Relaxed surfaces of CsAs4O6Cl (P6/mmm)

Miller indices refer to the conventional cell with roughly a = 5.2 Å, c = 9.3 Å. A slab's termination, or an adsorbate's site, needn't be the most stable one. Unless it was free, the lattice is the bulk crystal's, which may come from another functional.

A (0001) slab (16 As, 4 Cl, 4 Cs and 24 O atoms), relaxed in r2SCAN+rVV10:
48
Lattice="5.2361 0 0 0 9.0692 0 0 0 35.221" pbc="T T F"
Cl 0 0 9.004
As 2.618 1.483 9.971
As 0 2.988 9.971
As 0 6.081 9.971
As 2.618 7.586 9.971
O 1.333 2.309 10.948
O 3.903 2.309 10.948
O 0 4.535 10.903
O 1.333 6.76 10.948
O 3.903 6.76 10.948
O 2.618 0 10.982
Cs 0 0 12.848
Cs 2.618 4.535 12.927
O 2.618 0 14.819
O 1.308 2.266 14.824
O 3.928 2.266 14.824
O 0 4.535 14.83
O 1.308 6.803 14.824
O 3.928 6.803 14.824
As 2.618 1.509 15.799
As 0 3.02 15.804
As 0 6.049 15.804
As 2.618 7.56 15.799
Cl 0 0 17.619
Cl 2.618 4.535 17.602
As 2.618 1.514 19.417
As 0 3.026 19.422
As 0 6.043 19.422
As 2.618 7.555 19.417
O 2.618 0 20.391
O 1.31 2.268 20.397
O 3.926 2.268 20.397
O 0 4.535 20.402
O 1.31 6.801 20.397
O 3.926 6.801 20.397
Cs 0 0 22.294
Cs 2.618 4.535 22.373
O 0 4.535 24.239
O 2.618 0 24.318
O 1.285 2.225 24.273
O 3.951 2.225 24.273
O 1.285 6.844 24.273
O 3.951 6.844 24.273
As 2.618 1.547 25.25
As 0 3.052 25.25
As 0 6.017 25.25
As 2.618 7.523 25.25
Cl 2.618 4.535 26.217

A (0001) slab (24 As, 6 Cl, 6 Cs and 36 O atoms), relaxed in r2SCAN+rVV10 with the first 26 atoms held:
72
Lattice="5.2361 0 0 0 9.0692 0 0 0 44.6415" pbc="T T F"
Cl 0 0 17.61
Cl 2.618 4.535 17.61
As 2.618 1.512 19.397
As 0 3.023 19.397
As 0 6.046 19.397
As 2.618 7.558 19.397
O 2.618 0 20.361
O 1.309 2.267 20.361
O 3.927 2.267 20.361
O 0 4.535 20.361
O 1.309 6.802 20.361
O 3.927 6.802 20.361
Cs 0 0 22.321
Cs 2.618 4.535 22.321
O 2.618 0 24.281
O 1.309 2.267 24.281
O 3.927 2.267 24.281
O 0 4.535 24.281
O 1.309 6.802 24.281
O 3.927 6.802 24.281
As 2.618 1.512 25.244
As 0 3.023 25.244
As 0 6.046 25.244
As 2.618 7.558 25.244
Cl 0 0 27.031
Cl 2.618 4.535 27.031
Cl 0 0 8.98
As 2.618 1.483 9.952
As 0 2.989 9.953
As 0 6.08 9.953
As 2.618 7.586 9.952
O 1.333 2.309 10.929
O 3.903 2.309 10.929
O 0 4.535 10.887
O 1.333 6.76 10.929
O 3.903 6.76 10.929
O 2.618 0 10.962
Cs 0 0 12.83
Cs 2.618 4.535 12.907
O 2.618 0 14.8
O 1.308 2.267 14.806
O 3.928 2.267 14.806
O 0 4.535 14.812
O 1.308 6.802 14.806
O 3.928 6.802 14.806
As 2.618 1.509 15.781
As 0 3.02 15.786
As 0 6.049 15.786
As 2.618 7.561 15.781
As 2.618 1.515 28.856
As 0 3.026 28.86
As 0 6.043 28.86
As 2.618 7.555 28.856
O 2.618 0 29.83
O 1.31 2.268 29.835
O 3.926 2.268 29.835
O 0 4.535 29.841
O 1.31 6.801 29.835
O 3.926 6.801 29.835
Cs 0 0 31.735
Cs 2.618 4.535 31.811
O 1.285 2.226 33.712
O 3.951 2.226 33.712
O 0 4.535 33.68
O 1.285 6.843 33.712
O 3.951 6.843 33.712
O 2.618 0 33.754
As 2.618 1.546 34.688
As 0 3.052 34.69
As 0 6.018 34.69
As 2.618 7.524 34.688
Cl 2.618 4.535 35.661
